Relaxed structures: amorphous Ge33Sb15As14Se38

A learned potential made each cell by melting and quenching, and DFT then relaxed it at 0 K.

A cell of the glass, with its volume free (As14Ge32Sb14Se37), relaxed in r2SCAN+rVV10:
97
Lattice="13.875 0 0 0 13.875 0 0 0 13.875" pbc="T T T"
As 3.054 0.29 0.185
Se 5.931 4.246 0.338
As 11.078 7.452 0.288
Ge 3.649 5.056 0.505
Sb 9.587 13.54 0.48
Ge 2.073 9.843 0.593
Ge 10.876 4.948 0.85
Se 0.347 6.168 1.046
Se 0.026 10.969 0.956
Sb 4.868 12.324 0.989
Ge 0.869 13.172 1.112
Se 12.588 0.312 1.198
Ge 2.41 3.157 1.549
Ge 8.395 9.603 2.069
Ge 4.822 8.429 2.221
Se 8.691 5.109 2.284
As 10.578 8.459 2.475
As 8.916 12.01 2.55
Se 6.776 1.62 2.647
Se 3.882 6.27 2.583
Se 2.927 9.785 2.799
Sb 3.873 1.19 3.176
Ge 13.357 1.433 3.39
Se 10.375 1.866 3.42
Se 1.51 13.602 3.421
Se 1.202 4.096 3.451
Ge 6.857 13.237 3.733
As 6.552 9.355 3.753
Ge 9.572 6.67 3.865
Ge 8.292 3.107 3.995
Ge 10.136 12.234 4.675
Ge 7.363 7.315 4.803
Se 13.833 10.958 4.785
Se 5.901 5.43 4.948
Sb 3.058 3.299 5.06
Se 13.032 7.461 5.111
Se 4.608 13.296 5.255
Sb 12.105 13.844 5.493
Se 9.948 9.999 5.623
Ge 11.208 5.991 5.68
Se 8.367 13.501 5.789
Ge 9.989 1.725 5.888
Se 12.37 3.942 5.923
Se 4.119 9.49 5.943
Ge 12.276 9.567 5.908
As 1.476 1.512 6.27
Se 2.387 6.091 6.867
Sb 1.877 8.648 6.893
Ge 3.502 0.416 7.083
Sb 0.019 12.251 7.103
Ge 6.352 5.528 7.305
Se 7.451 7.746 7.262
Se 8.2 4.021 7.693
Se 6.984 11.111 7.777
Se 5.016 2.153 7.877
Se 10.798 6.944 7.863
Ge 5.528 9.249 7.852
Ge 13.43 4.904 7.999
Ge 1.158 2.917 8.237
Se 12.68 10.159 8.196
Ge 4.126 5.694 8.509
As 3.263 12.366 8.601
Ge 9.707 5.224 9.108
Ge 3.425 3.376 9.189
Se 11.447 3.509 9.254
Sb 5.913 12.984 9.274
Se 2.202 9.008 9.511
Se 0.171 1.295 9.727
As 10.638 12.984 9.697
Ge 0.141 7.35 9.918
Sb 4.516 7.883 10.06
Ge 1.784 13.484 10.284
Se 9.822 9.075 10.492
Se 9.396 0.883 10.828
Se 6.444 5.499 10.772
Se 1.274 5.357 11.081
Ge 9.299 11.363 11.078
Se 0.298 11.768 11.101
Ge 8.735 5.888 11.382
As 6.828 11.621 11.462
As 3.457 2.876 11.629
As 3.659 0.382 11.66
Sb 11.371 2.486 11.681
As 12.186 13.076 11.685
Sb 6.138 3.074 11.933
Se 13.407 8.493 11.975
As 3.073 6.519 12.341
Ge 9.206 8.064 12.642
Sb 3.907 10.693 12.719
Se 9.422 3.959 12.823
Ge 13.446 4.713 13.076
As 10.739 11.511 13.07
Sb 6.828 13.661 13.205
Ge 1.249 7.779 13.471
Sb 5.427 8.386 13.518
Ge 7.688 9.812 13.565
Se 0.703 2.698 13.768

A cell of the glass, with its volume free (As14Ge34Sb16Se39), relaxed in r2SCAN+rVV10:
103
Lattice="14.2451 0 0 0 14.2451 0 0 0 14.2451" pbc="T T T"
Ge 0.277 4.317 0.224
Se 5.158 11.488 0.29
Ge 12.054 10.128 0.577
Sb 7.935 0.402 0.753
Ge 9.363 7.167 0.773
Ge 4.577 2.988 1.222
As 12.351 3.485 1.238
Ge 10.018 4.658 1.319
Se 7.029 7.367 1.406
Se 14.224 10.55 1.612
Se 2.681 6.925 2.04
Se 10.463 8.992 2.068
Se 13.094 6.944 2.272
Ge 6.177 10.247 2.309
Se 2.516 2.804 2.45
Se 3.702 13.628 2.413
Ge 13.394 1.43 2.519
Ge 8.451 2.903 2.468
Ge 0.855 5.307 2.497
Sb 8.846 11.269 2.596
As 6.094 3.737 3.173
Se 11.104 0.597 3.291
Ge 14.083 8.858 3.337
Se 7.562 13.838 3.285
Ge 5.573 12.429 3.475
Se 2.955 10.521 3.589
Ge 3.468 1.199 3.915
Ge 6.983 7.166 3.851
Sb 2.223 8.11 4.308
As 5.062 5.7 4.354
Se 9.222 6.781 4.49
As 5.695 1.837 4.722
Sb 9.961 2.683 4.718
Se 12.707 10.087 4.802
Sb 12.456 5.597 5.033
Se 6.493 9.109 5.13
Se 13.804 1.811 5.183
Ge 12.45 13.829 5.233
Se 0.814 5.227 5.321
Ge 9.025 9.173 5.52
Ge 1.73 0.855 5.634
Se 5.217 12.887 5.827
As 1.065 12.782 5.873
Sb 3.262 11.199 6.097
As 8.976 0.645 6.245
Sb 12.148 8.134 6.399
As 8.021 4.196 6.45
Ge 4.875 2.829 6.865
Sb 5.688 5.407 6.934
As 11.223 0.652 7.237
Se 2.49 2.425 7.405
Se 11.645 5.003 7.549
Sb 1.79 6.177 7.586
Se 0.312 8.354 7.568
Ge 9.349 5.699 7.804
Ge 9.052 8.145 7.889
Se 8.987 11.661 7.933
Ge 8.124 2.24 7.953
Ge 0.412 12.939 8.263
Se 12.852 11.366 8.509
Se 5.9 1.589 8.608
Ge 10.954 12.884 8.605
Se 13.903 0.828 9.017
As 0.125 4.954 9.222
Se 7.03 8.765 9.267
Se 3.391 9.734 9.35
As 2.682 12.96 9.269
Ge 1.975 1.102 9.621
Sb 11.103 8.346 9.621
Se 9.558 2.543 9.852
Ge 14.013 7.368 10.019
Ge 9.139 4.914 10.08
Ge 8.184 10.932 10.092
Se 3.684 6.054 10.515
Ge 2.23 8.009 10.534
As 6.803 5.032 10.704
Se 6.523 12.427 10.823
Se 10.566 13.495 10.898
Ge 1.772 4.759 11.014
As 10.793 6.232 11.332
Ge 10.002 9.91 11.493
Se 12.874 2.801 11.608
Ge 3.786 10.629 11.557
Se 2.416 12.652 11.618
Sb 6.692 7.539 11.659
As 11.795 11.619 11.824
Sb 2.964 2.532 11.881
Se 6.778 1.674 12.308
Ge 9.253 7.742 12.538
Ge 6.11 10.564 12.502
Se 0.178 5.946 12.593
Se 2.648 8.808 12.792
Ge 0.534 2.283 13.022
Se 12.669 8.791 12.978
Se 9.725 4.015 13.244
Sb 7.021 4.084 13.208
Sb 11.592 1.669 13.551
Se 3.976 4.578 13.838
Se 13.914 0.261 13.909
Sb 8.65 11.887 14.067
As 11.271 12.344 14.136
Sb 5.187 0.592 14.239
Ge 0.532 8.085 14.242

A cell of the glass, with its volume free (As14Ge32Sb14Se37), relaxed in r2SCAN+rVV10:
97
Lattice="13.8148 0 0 0 13.8148 0 0 0 13.8148" pbc="T T T"
As 7.424 13.712 0.028
Se 11.379 7.567 0.155
Ge 11.558 12.462 0.358
Se 0.324 4.033 0.622
Ge 9.852 9.293 0.566
Se 13.59 11.264 0.639
As 3.929 11.992 0.688
Ge 5.114 0.352 0.921
Se 3.88 5.96 1.001
Sb 8.062 6.056 1.057
Ge 3.979 3.706 1.741
Se 1.497 0.631 2.148
Ge 8.451 0.151 2.229
Ge 1.687 2.993 2.295
As 5.773 6.404 2.447
Ge 13.338 5.287 2.502
Sb 3.198 9.453 2.453
Ge 6.937 10.585 2.512
Se 10.55 12.787 2.524
Se 8.762 2.463 2.623
Se 11.009 4.884 2.569
Se 13.472 7.641 2.647
Sb 9.498 9.912 3.111
As 5.183 0.719 3.379
Se 8.672 7.383 3.533
Ge 6.843 12.755 3.637
Sb 5.824 3.884 3.722
Ge 10.795 2.802 4.13
Sb 5.52 8.927 4.072
Se 0.728 4.103 4.209
Sb 1.73 7.669 4.221
Sb 2.771 0.109 4.461
Sb 12.571 11.051 4.451
Ge 2.856 11.237 4.452
Ge 10.757 6.42 4.589
Se 13.459 13.5 4.965
Se 3.985 4.637 5.434
Se 4.91 11.091 5.724
Se 9.588 4.491 5.761
Ge 7.978 12.742 5.759
As 9.859 0.504 5.917
Sb 0.982 9.929 5.861
Se 6.967 6.881 6.572
As 8.563 10.495 6.59
Ge 11.081 10.826 6.709
Ge 6.078 4.58 6.943
Se 3.462 7.994 6.877
Se 6.322 0.223 7.071
As 8.198 1.868 7.127
Ge 13.227 0.231 7.27
Se 13.441 7.066 7.255
Sb 13.429 2.878 7.353
Sb 2.556 2.583 7.509
Ge 11.009 13.099 7.714
Ge 10.72 5.104 8.136
Ge 12.016 8.899 8.102
Ge 5.418 7.598 8.205
Se 10.051 7.54 8.276
Ge 1.701 7.345 8.444
Se 2.475 11.425 8.423
Ge 8.063 11.437 8.849
Ge 2.621 4.952 8.919
As 5.687 12.194 8.869
Ge 0.848 13.028 9.026
Se 8.414 4.708 9.165
Se 4.994 5.334 9.232
As 9.072 1.648 9.443
Ge 1.582 9.505 9.633
Se 2.422 1.024 9.774
Se 12.659 2.315 9.8
As 9.695 13.069 9.763
Ge 5.597 9.535 9.875
As 6.747 1.892 10.297
As 13.048 9.639 10.297
Se 7.958 9.639 10.414
As 12.992 12.1 10.645
Se 6.121 13.442 10.959
Ge 0.624 6.775 11.098
Ge 0.791 2.288 11.155
Se 12.336 5.593 11.187
Se 2.012 4.473 11.257
Ge 8.945 5.311 11.401
Sb 10.572 7.499 11.461
Se 4.69 8.177 11.692
Ge 2.648 9.362 11.866
As 3.087 11.767 12.181
Se 6.708 5.258 12.395
Se 9.95 3.443 12.492
Ge 0.753 12.441 12.565
Sb 7.452 2.696 12.859
Se 10.036 11.154 12.867
Se 11.777 0.772 13.194
Se 1.2 7.965 13.167
Ge 0.426 1.007 13.377
Se 4.259 2.323 13.586
Se 7.826 8.284 13.57
Sb 6.431 11.159 13.754

A cell of the glass, with its volume free (As14Ge34Sb16Se39), relaxed in r2SCAN+rVV10:
103
Lattice="14.2325 0 0 0 14.2325 0 0 0 14.2325" pbc="T T T"
Ge 2.067 6.209 0.35
Se 4.421 5.119 0.606
Se 2.952 8.581 0.651
Ge 8.374 7.418 0.798
Sb 13.315 5.169 0.952
Sb 8.602 0.012 1.345
Sb 1.37 0.582 1.434
Se 5.506 1.609 1.502
Ge 10.687 4.714 1.619
Se 10.751 12.767 1.742
Se 6.376 8.252 1.796
Se 12.589 9.983 1.922
Ge 10.024 10.374 2.215
As 2.052 3.008 2.437
Sb 7.025 12.06 2.435
Sb 4.499 13.658 2.553
As 9.768 6.731 2.701
Se 14.077 3.805 3.05
Se 7.078 3.91 3.025
Se 13.773 0.032 3.234
Ge 8.541 1.972 3.291
Se 10.791 2.974 3.415
Se 3.057 10.684 3.351
As 1.015 7.008 3.55
Sb 12.595 7.517 3.629
Ge 12.436 11.656 3.914
As 8.129 5.702 4.215
Ge 2.613 1.804 4.576
Ge 1.966 8.961 4.76
Se 4.783 0.841 4.871
Se 10.869 9.861 4.973
Ge 1.073 14.185 5.024
Ge 2.089 11.952 5.126
Ge 9.999 4.472 5.236
Se 0.141 10.539 5.426
Sb 8.693 11.285 5.584
As 10.076 13.576 5.57
Sb 8.01 1.059 5.698
Se 11.738 5.949 5.823
Ge 0.932 6.01 5.769
Se 5.463 8.395 5.819
Se 3.304 5.431 5.917
Ge 2.383 3.286 6.492
Se 0.08 3.905 6.512
Ge 5.573 10.895 6.451
As 11.487 1.92 6.886
As 9.303 3.009 7.082
As 9.087 8.042 7.08
Ge 3.16 8.626 7.106
As 3.132 11.25 7.225
Se 0.316 0.288 7.304
Se 0.162 7.673 7.278
Se 6.381 4.888 7.497
Ge 6.781 7.234 7.572
As 10.519 14.142 7.932
As 8.862 10.316 8.115
Sb 12.782 12.718 8.1
Sb 3.74 13.657 8.15
Se 6.343 13.703 8.303
Se 3.318 2.695 8.596
As 6.448 10.282 8.804
Sb 4.135 5.173 8.878
Ge 10.436 7.224 9.049
Sb 12.44 2.778 9.26
Ge 0.379 6.352 9.385
Ge 12.227 5.482 9.513
Se 0.734 10.494 9.739
Se 11.543 9.268 9.845
Sb 5.862 7.94 9.954
Ge 6.119 12.251 10.246
Ge 13.78 8.514 10.426
As 10.199 2.233 10.536
Ge 2.95 9.92 10.575
Se 3.691 12.494 10.589
Se 12.921 13.398 10.681
Se 5.565 4.349 10.977
Sb 8.476 7.151 10.996
Se 9.658 12.665 11.372
Se 0.329 3.005 11.567
Ge 11.141 0.327 11.946
Ge 0.667 0.473 11.946
Se 11.615 5.779 11.879
Ge 8.6 9.733 11.893
Se 6.884 1.228 11.968
Se 2.265 6.044 12.071
Ge 7.507 13.177 12.128
Ge 11.002 3.523 12.424
Ge 3.864 4.418 12.624
Se 3.034 2.117 12.694
Se 6.11 9.989 12.706
Se 13.968 8.55 12.93
Ge 1.868 9.831 12.996
Sb 7.462 5.668 13.23
Ge 5.018 1.017 13.474
Ge 13.162 2.965 13.514
Ge 12.885 10.884 13.674
Se 4.261 12.978 13.808
Ge 5.181 7.676 13.931
As 13.357 0.57 14.028
Se 9.785 9.102 13.971
Se 0.935 11.789 14.004
Ge 6.458 11.96 14.029
Sb 9.044 3.477 14.184

A cell of the glass, with its volume free (As14Ge32Sb14Se37), relaxed in r2SCAN+rVV10:
97
Lattice="13.8298 0 0 0 13.8298 0 0 0 13.8298" pbc="T T T"
Ge 8.99 10.981 0.133
Se 4.056 4.597 0.24
Se 7.673 5.263 0.174
Ge 3.236 11.261 0.205
Se 11.263 3.872 0.433
Ge 5.618 11.797 0.558
Se 6.505 0.208 0.759
Se 0.62 5.511 1.083
Sb 7.254 7.757 1.162
Se 0.53 9.499 1.309
Ge 9.588 5.117 1.64
Se 0.064 1.646 1.823
Ge 13.055 3.863 2.069
Ge 2.719 5.118 2.125
Se 11.236 12.633 2.19
Sb 10.853 7.478 2.275
Se 6.354 10.447 2.435
Se 2.794 12.721 2.371
As 8.794 11.394 2.607
Se 3.228 7.433 2.686
Ge 7.62 13.621 2.847
Sb 9.714 1.479 2.881
Ge 0.955 11.184 2.935
Ge 0.757 7.901 3.267
Ge 6.176 6.591 3.369
Sb 5.859 3.869 3.483
As 8.623 3.864 3.566
Ge 12.968 12.605 3.777
Se 2.807 3.588 3.853
As 0.412 0.936 4.105
As 12.166 4.444 4.289
Sb 8.808 7.329 4.346
As 5.845 0.305 4.492
Sb 4.275 11.899 4.588
Se 1.577 9.81 4.78
Sb 4.713 7.996 5.046
As 11.79 9.342 5.059
Ge 12.475 2.231 5.344
As 0.317 5.602 5.306
Ge 10.311 1.09 5.449
Se 8.635 11.397 5.622
Ge 9.692 5.053 5.652
As 12.733 11.467 5.964
As 5.566 3.974 6.145
Se 2.446 13.107 6.135
Ge 10.579 12.615 6.27
Ge 3.6 1.856 6.36
Sb 3.552 5.736 6.396
Ge 12.763 7.437 6.355
Sb 9.651 8.992 6.664
Sb 6.903 13.416 6.91
Ge 7.545 5.25 7.047
Se 9.032 2.18 7.202
Se 6.77 7.58 7.235
Se 5.516 11.248 7.309
Ge 0.465 4.379 7.584
Se 12.801 2.547 7.671
Se 10.978 6.635 7.702
Se 0.641 8.146 7.94
Se 4.946 0.953 8.256
Se 2.554 3.313 8.266
Ge 3.592 12.556 8.335
Ge 4.816 6.832 8.506
Se 10.752 12.817 8.652
Se 4.111 9.051 9.113
Ge 13.477 10.239 9.119
Ge 9.428 0.898 9.249
Ge 0.144 6.192 9.367
Sb 7.566 4.183 9.555
Se 11.331 9.267 10.166
Se 7.522 0.022 10.346
Se 13.714 13.357 10.265
Ge 2.593 1.419 10.359
Ge 8.631 11.635 10.431
Ge 11.738 6.851 10.518
As 5.714 5.823 10.572
As 7.422 7.603 10.589
Se 10.651 2.236 10.742
Se 2.133 6.048 10.715
Ge 2.81 8.337 10.949
As 0.856 9.727 11.288
Sb 9.237 5.774 11.412
Se 4.576 2.442 11.467
Ge 1.322 12.068 11.68
Se 3.525 12.853 12.011
Se 1.02 2.483 12.199
Se 10.372 12.21 12.281
Ge 13.171 0.596 12.4
As 6.978 10.968 12.532
Ge 6.397 8.591 12.602
Se 12.796 7.065 12.726
Sb 12.221 9.581 12.83
Ge 10.627 0.966 12.956
Se 4.067 8.259 12.99
Sb 3.31 2.14 13.671
Se 0.216 12.615 13.726
As 9.842 8.646 13.825

A cell of the glass, with its volume free (As14Ge34Sb16Se39), relaxed in r2SCAN+rVV10:
103
Lattice="14.1896 0 0 0 14.1896 0 0 0 14.1896" pbc="T T T"
Sb 5.797 13.81 0.026
Se 9.526 4.365 0.057
As 13.462 1.887 0.35
Se 0.455 11.612 0.284
Sb 13.774 4.518 0.579
Ge 10.425 7.786 0.556
Se 3.726 12.344 0.572
As 11.08 10.175 0.872
Se 5.17 6.48 1.145
Ge 5.061 2.183 1.199
Sb 6.93 8.601 1.183
Se 14.178 8.228 1.655
Sb 11.187 1.595 1.796
Se 2.857 3.179 1.782
Ge 3.658 8.278 1.916
Ge 1.116 1.216 2.155
As 9.087 10.707 2.159
As 8.817 6.969 2.344
Se 6.755 3.328 2.593
Sb 13.137 10.452 2.552
Se 11.973 13.502 2.895
Se 8.258 0.041 3.049
Ge 6.014 13.118 3.071
Ge 12.956 4.189 3.182
Se 5.455 9.392 3.151
Ge 1.967 6.717 3.263
Ge 6.048 5.633 3.448
Ge 9.853 12.59 3.593
Ge 10.438 4.054 3.697
Ge 9.455 8.861 3.738
Se 0.102 2.41 4.082
Se 4.949 0.945 4.179
Se 3.746 5.001 4.424
Se 13.817 6.126 4.405
Se 11.719 8.997 4.647
Se 2.105 12.947 4.716
Ge 7.316 1.827 4.991
Se 2.332 8.366 5.127
Se 10.415 2.047 5.182
Se 5.911 11.753 5.244
Se 8.424 9.001 5.889
Ge 4.174 13.545 5.89
Se 10.668 5.543 6.001
As 7.23 4.198 6.128
As 10.051 12.639 6.09
Ge 3.541 6.628 6.164
Ge 10.429 10.228 6.397
Se 13.811 11.113 6.594
Sb 13.177 4.887 6.66
Ge 9.504 3.566 6.823
Ge 7.643 12.5 6.765
Ge 1.175 12.99 6.919
Se 5.547 7.515 7.042
Se 4.111 2.68 7.052
Sb 13.415 0.659 7.24
Se 7.125 0.476 7.486
Se 2.31 5.41 7.79
As 6.13 3.448 8.132
Se 13.01 6.919 8.207
Ge 1.916 9.571 8.269
As 0.802 2.44 8.418
Ge 3.316 13.071 8.379
Se 7.299 10.907 8.512
Se 10.995 9.822 8.672
Ge 9.858 14.092 8.659
Ge 3.016 1.344 8.797
Ge 6.067 5.937 8.795
Ge 1.127 7.233 8.79
Ge 12.902 11.273 8.76
Se 8.397 6.665 8.948
Sb 10.571 2.55 9.031
As 12.339 13.583 9.338
Se 3.861 9.327 9.752
Sb 6.412 12.732 10.15
Se 0.4 10.319 10.254
Ge 2.263 12.128 10.74
Sb 4.352 2.456 10.837
Sb 8.345 2.86 10.752
Sb 13.975 2.958 10.799
Ge 9.017 5.414 10.875
As 8.802 13.684 10.975
Se 1.322 6.548 11.125
Se 5.238 6.208 11.179
Se 11.368 5.883 11.307
Ge 3.367 7.736 11.424
Se 10.067 11.715 11.517
Sb 12.978 0.456 11.822
As 4.272 0.077 12.013
As 2.081 2.743 12.197
Se 6.177 11.041 12.199
Ge 10.384 2.61 12.512
Ge 0.871 13.16 12.535
Ge 3.779 11.16 12.588
Se 9.058 8.381 12.861
Sb 7.679 6.123 13.058
As 2.392 0.635 13.546
Se 5.347 3.613 13.478
As 3.044 8.992 13.543
Ge 0.423 9.261 13.504
Sb 11.273 12.856 13.491
Ge 11.486 5.704 13.732
Ge 2.984 4.58 13.833
Sb 9.313 0.639 14.02
